Relaxed surfaces of Mg16Sb8N23F (P1)

Miller indices refer to the conventional cell with roughly a = 10.3 Å, b = 11.8 Å, c = 8.0 Å, alpha = 68.5°, beta = 50.1°, gamma = 90.6°. A slab's termination, or an adsorbate's site, needn't be the most stable one. Unless it was free, the lattice is the bulk crystal's, which may come from another functional.

A (001) slab (2 F, 32 Mg, 46 N and 16 Sb atoms), relaxed in r2SCAN with the first 48 atoms held:
96
Lattice="10.3149 0 0 -0.1292 11.8123 0 0 0 23.3186" pbc="T T F"
N 5.081 5.012 10.142
N 10.196 7.992 10.111
N 1.488 10.837 10.139
N 4.988 10.922 10.103
N 3.406 1.93 10.15
N 6.722 1.923 10.199
N 10.171 2.102 10.189
N 1.561 4.905 10.202
N 8.592 4.956 10.18
N 3.37 7.831 10.204
N 6.668 7.851 10.205
N 8.496 10.793 10.192
Mg 6.889 3.916 10.61
Sb 5.064 1.046 10.725
Sb 10.159 9.935 10.734
Mg 1.652 1.009 10.798
Mg 8.483 0.971 10.792
Mg 3.296 3.936 10.809
Sb 10.219 4.028 10.76
Mg 1.628 6.886 10.805
Mg 8.431 6.923 10.773
Sb 5.023 6.966 10.794
Mg 3.236 9.841 10.756
Mg 6.747 9.843 10.782
F 7.496 3.568 12.509
N 5.085 0.955 12.771
N 10.267 3.896 12.806
N 4.965 6.881 12.817
N 10.15 9.789 12.778
N 3.306 9.959 12.847
N 8.625 0.977 12.884
N 1.582 1.063 12.875
N 3.372 4.042 12.891
N 1.495 6.979 12.911
N 8.496 6.971 12.87
N 6.618 9.932 12.867
Mg 6.888 1.905 13.421
Sb 10.237 1.943 13.407
Mg 8.551 4.985 13.431
Sb 10.149 7.863 13.438
Mg 3.251 7.966 13.44
Sb 4.965 10.816 13.417
Mg 3.307 2.055 13.457
Sb 5.079 4.877 13.454
Mg 1.655 4.974 13.458
Mg 6.728 7.934 13.467
Mg 8.386 10.838 13.469
Mg 1.562 10.897 13.474
N 5.054 0.959 7.616
N 8.553 1.013 7.622
N 10.25 3.952 7.572
N 5.029 6.864 7.701
N 8.523 7.003 7.724
N 3.314 9.915 7.72
N 10.164 9.877 7.657
F 1.639 1.043 7.764
N 3.39 3.998 7.751
N 1.535 6.974 7.762
N 6.656 9.91 7.769
N 6.761 3.992 7.861
Mg 6.765 1.963 8.004
Mg 1.629 4.968 8.05
Mg 8.524 5.01 8.013
Mg 3.312 7.909 8.027
Mg 6.739 7.909 8.042
Sb 10.189 7.957 8.044
Mg 1.568 10.834 8.047
Sb 4.981 10.868 8.032
Mg 8.425 10.853 8.031
Mg 3.409 2.017 8.058
Sb 9.949 2.171 8.117
Sb 5.065 4.948 8.071
N 10.218 2.074 15.448
N 6.686 1.977 15.494
N 8.517 4.874 15.504
N 10.129 7.978 15.473
N 4.962 10.948 15.457
N 3.442 1.946 15.561
N 1.459 4.89 15.566
N 4.974 5.059 15.559
N 3.359 7.877 15.559
N 6.604 7.853 15.58
N 1.413 10.803 15.574
N 8.498 10.792 15.576
Mg 8.461 0.986 15.731
Mg 1.593 6.896 15.723
Mg 8.371 6.881 15.74
Mg 1.672 0.993 15.759
Mg 3.232 3.944 15.778
Mg 3.192 9.875 15.773
Mg 6.725 9.859 15.777
Mg 6.748 3.964 15.85
Sb 5.076 1.065 16.379
Sb 10.153 3.987 16.381
Sb 4.964 6.981 16.395
Sb 10.117 9.898 16.425

A (201) slab (2 F, 32 Mg, 46 N and 16 Sb atoms), relaxed in r2SCAN with the first 32 atoms held:
96
Lattice="11.813 0 0 -5.8526 10.699 0 0 0 23.691" pbc="T T F"
Mg 2.045 0.048 10.644
N 9.962 0.644 10.59
N 4.03 0.707 10.581
N 7.915 3.328 10.569
N -1.817 5.99 10.572
N 4.112 5.997 10.561
N 2.035 8.634 10.572
N -3.862 8.67 10.594
Mg 7.982 0.042 10.685
Mg 9.914 2.729 10.664
Mg 8.005 5.415 10.678
Mg -1.882 8.072 10.687
Mg 4.042 8.088 10.715
Mg 4.131 2.776 10.757
Mg 2.12 5.587 10.753
F 2.475 3.694 11.374
Mg 5.044 0.106 12.324
Mg 10.95 0.053 12.32
Mg -0.87 5.439 12.33
Mg 5.083 5.42 12.317
Mg 1.067 8.122 12.344
Mg 6.979 8.104 12.335
N 1.144 0.713 12.402
N 7.056 0.66 12.431
Mg 7.028 2.743 12.352
N -0.917 3.343 12.416
N 7.074 6.021 12.431
N -0.926 8.715 12.415
N 4.992 8.672 12.416
Mg 1.069 2.782 12.454
N 5.078 3.329 12.478
N 1.098 6.033 12.463
N 9.872 0.637 7.282
N 4.025 0.654 7.279
Mg 9.768 2.64 7.311
N 1.953 3.284 7.271
N 7.89 3.365 7.266
Mg 8.088 5.368 7.341
N -1.836 6.044 7.284
N 4.022 6.002 7.272
Mg 3.893 8.005 7.35
N -3.864 8.68 7.277
N 2.001 8.673 7.279
Mg -3.731 10.688 7.301
Mg 2.145 10.67 7.349
Mg 3.853 2.657 7.361
Mg 2.143 5.279 7.353
Mg -1.974 8.034 7.364
N 0.922 0.651 8.846
Sb 4.913 0.117 8.914
Sb 10.807 0.079 8.892
N 6.858 0.737 8.938
Sb 7.027 2.784 8.904
N -0.885 3.381 8.853
N 5.071 3.416 8.935
Sb -0.961 5.408 8.895
Sb 4.963 5.467 8.88
N 6.903 6.094 8.916
Sb 1.128 8.102 8.912
Sb 7.052 8.145 8.913
N 5.093 8.727 8.919
N -0.801 8.771 8.949
Sb 1.109 2.736 8.97
N 0.996 6.045 8.958
Sb 7.939 0.091 14.097
Sb 2.032 0.177 14.068
N 3.976 0.777 14.083
Sb 4.135 2.818 14.118
Sb 10.042 2.797 14.117
N 8.1 3.448 14.135
Sb 2.042 5.506 14.109
Sb 7.92 5.504 14.116
N -1.954 6.132 14.112
N 3.978 6.089 14.066
Sb -1.8 8.177 14.09
N -3.751 8.825 14.123
N 2.211 8.758 14.077
N 9.902 0.727 14.174
N 2.196 3.462 14.169
Sb 4.222 8.167 14.166
Mg 5.155 5.327 15.623
Mg 0.985 8.064 15.631
Mg 5.138 0.03 15.657
N 7.045 0.649 15.734
N 1.162 0.788 15.675
Mg 6.915 2.645 15.667
Mg 1.022 2.77 15.712
N -0.882 3.398 15.738
Mg -0.743 5.402 15.658
N 1.147 6.068 15.744
N 6.977 6.147 15.708
N -0.905 8.732 15.721
Mg 11.13 0.095 15.801
N 5.042 3.34 15.757
Mg 7.008 8.14 15.808
F 5.794 9.22 16.823

A (041) slab (4 F, 64 Mg, 92 N and 32 Sb atoms), relaxed in r2SCAN with the first 96 atoms held:
192
Lattice="10.3149 0 0 0.2027 21.3974 0 0 0 24.6783" pbc="T T F"
F 7.569 14.245 10.113
N 10.187 3.276 10.427
N 10.34 13.946 10.44
Mg 3.273 5.298 10.489
Mg 6.783 5.272 10.491
N 3.458 8.519 10.474
N 10.233 8.632 10.452
Mg 3.316 10.611 10.478
Mg 6.8 10.605 10.516
Mg 3.369 15.943 10.49
Mg 6.962 16.142 10.471
N 10.279 19.285 10.471
Mg 3.43 21.329 10.524
Mg 6.942 21.297 10.487
N 3.342 3.206 10.597
N 6.654 3.186 10.569
Sb 10.195 5.32 10.583
N 6.73 8.528 10.56
Sb 10.212 10.677 10.553
N 3.445 13.861 10.585
Sb 10.293 15.992 10.582
N 3.496 19.231 10.561
N 6.809 19.19 10.569
Sb 10.337 21.307 10.567
N 8.481 0.496 11.435
N 8.532 5.857 11.443
Mg 1.721 7.977 11.399
Sb 5.07 7.992 11.437
N 1.555 11.199 11.432
N 8.554 11.248 11.44
Sb 5.153 13.293 11.418
N 1.464 0.494 11.454
Mg 1.598 2.574 11.531
Sb 5.001 2.631 11.451
Mg 8.422 2.579 11.472
N 1.525 5.91 11.488
Mg 8.455 7.94 11.549
Mg 1.728 13.289 11.515
Mg 8.625 13.316 11.526
N 1.635 16.546 11.461
N 8.665 16.567 11.513
Mg 1.727 18.63 11.521
Sb 5.149 18.659 11.45
N 4.992 0.588 11.596
N 5.025 5.945 11.573
N 5.004 11.208 11.612
N 5.155 16.605 11.569
Mg 8.565 18.657 11.554
F 2.329 8.881 13.066
N 8.532 3.155 13.427
N 4.993 3.268 13.405
Mg 8.391 5.247 13.431
N 5.1 8.582 13.393
Mg 8.444 10.579 13.443
Mg 1.722 10.778 13.424
N 5.038 13.921 13.424
Mg 1.702 15.933 13.44
N 5.149 19.309 13.38
Mg 1.746 21.305 13.444
Mg 8.55 21.331 13.442
N 1.489 3.164 13.513
Mg 1.559 5.241 13.469
Sb 4.972 5.313 13.506
N 8.52 8.497 13.539
Sb 5.052 10.628 13.535
N 1.568 13.826 13.522
N 8.57 13.867 13.514
Sb 5.096 15.943 13.52
Mg 8.504 15.965 13.477
N 1.617 19.22 13.522
N 8.619 19.239 13.55
Sb 5.158 21.353 13.536
N 3.292 0.493 14.396
N 6.599 0.546 14.441
Mg 6.795 2.613 14.352
Sb 10.144 2.628 14.39
N 6.63 5.836 14.385
N 3.314 5.884 14.393
Sb 10.227 7.93 14.371
N 6.709 11.182 14.415
Sb 10.223 13.295 14.403
N 3.443 16.529 14.388
N 6.741 16.528 14.407
Mg 3.385 18.613 14.425
Sb 10.278 18.665 14.404
N 10.1 0.581 14.526
Mg 3.214 2.576 14.502
Mg 6.803 7.925 14.468
Mg 3.384 7.952 14.479
N 3.425 11.203 14.466
N 10.229 11.241 14.522
Mg 3.325 13.293 14.507
Mg 6.802 13.266 14.474
N 10.269 16.621 14.549
Mg 6.875 18.608 14.485
N 10.078 5.844 14.565
F 2.391 20.172 7.099
N 8.689 13.91 7.456
Mg 1.751 0.549 7.642
N 1.557 2.937 7.638
N 5.066 3.237 7.558
N 8.515 3.292 7.644
N 1.602 8.622 7.647
N 5.111 8.584 7.567
N 1.669 13.845 7.633
N 5.221 19.309 7.624
Mg 1.641 5.001 7.721
N 8.582 8.534 7.661
Mg 8.501 10.53 7.745
Mg 1.687 10.61 7.737
N 5.136 13.998 7.711
Mg 8.547 15.904 7.706
N 8.761 19.169 7.676
Mg 8.669 21.142 7.741
Sb 5.064 5.122 7.782
Mg 8.463 5.274 7.76
Sb 5.105 10.467 7.82
Mg 1.704 15.819 7.784
Sb 5.098 15.896 7.834
Sb 5.258 21.199 7.821
Mg 6.968 13.329 8.309
N 3.354 5.828 8.426
Mg 3.332 7.931 8.437
Sb 10.271 8.026 8.445
Sb 10.283 13.388 8.424
N 6.795 16.617 8.45
N 3.414 16.712 8.422
Sb 10.481 18.663 8.432
Mg 3.369 18.831 8.401
N 6.751 0.525 8.465
Mg 6.801 2.594 8.496
Sb 10.119 2.647 8.479
N 6.693 5.912 8.49
Mg 6.838 7.962 8.521
N 3.456 11.243 8.477
N 6.762 11.278 8.497
Mg 6.98 18.666 8.499
N 10.168 0.594 8.598
N 3.517 0.666 8.624
Mg 3.377 2.681 8.596
N 10.272 5.938 8.597
N 10.231 11.321 8.596
Mg 3.382 13.294 8.555
N 10.262 16.567 8.638
F 6.97 3.333 16.196
N 10.146 3.265 16.352
Mg 6.756 5.327 16.408
N 10.098 8.587 16.42
N 10.237 13.978 16.356
N 3.463 19.272 16.434
N 10.239 19.343 16.365
Mg 3.415 21.356 16.428
Sb 10.054 0.009 16.519
N 3.323 3.133 16.526
Mg 3.204 5.187 16.486
Sb 10.153 5.32 16.534
N 6.673 8.51 16.506
N 3.349 8.55 16.468
Mg 3.288 10.615 16.504
Mg 6.802 10.595 16.479
Sb 10.169 10.642 16.536
N 3.395 13.903 16.528
N 6.703 13.906 16.485
Mg 3.335 15.982 16.481
Mg 6.832 15.965 16.473
Sb 10.266 16.048 16.537
N 6.775 19.273 16.481
Mg 6.825 21.359 16.502
Sb 5.105 18.506 17.142
Mg 1.557 2.466 17.19
Sb 4.995 7.749 17.154
Mg 1.577 7.876 17.208
Sb 5.06 13.116 17.169
Mg 1.644 13.172 17.232
Mg 8.467 13.249 17.217
Mg 8.503 18.545 17.218
Mg 1.709 18.628 17.203
N 1.431 0.482 17.317
N 8.384 0.637 17.282
Mg 8.433 2.604 17.263
N 1.497 5.897 17.321
N 4.99 5.853 17.295
Mg 8.403 7.779 17.274
N 1.533 11.188 17.323
N 8.519 11.272 17.3
N 1.61 16.635 17.32
N 8.578 16.559 17.318
N 4.91 0.618 17.358
N 8.46 5.765 17.375
N 5.052 11.229 17.394
N 5.093 16.618 17.369
Sb 4.691 2.45 17.839
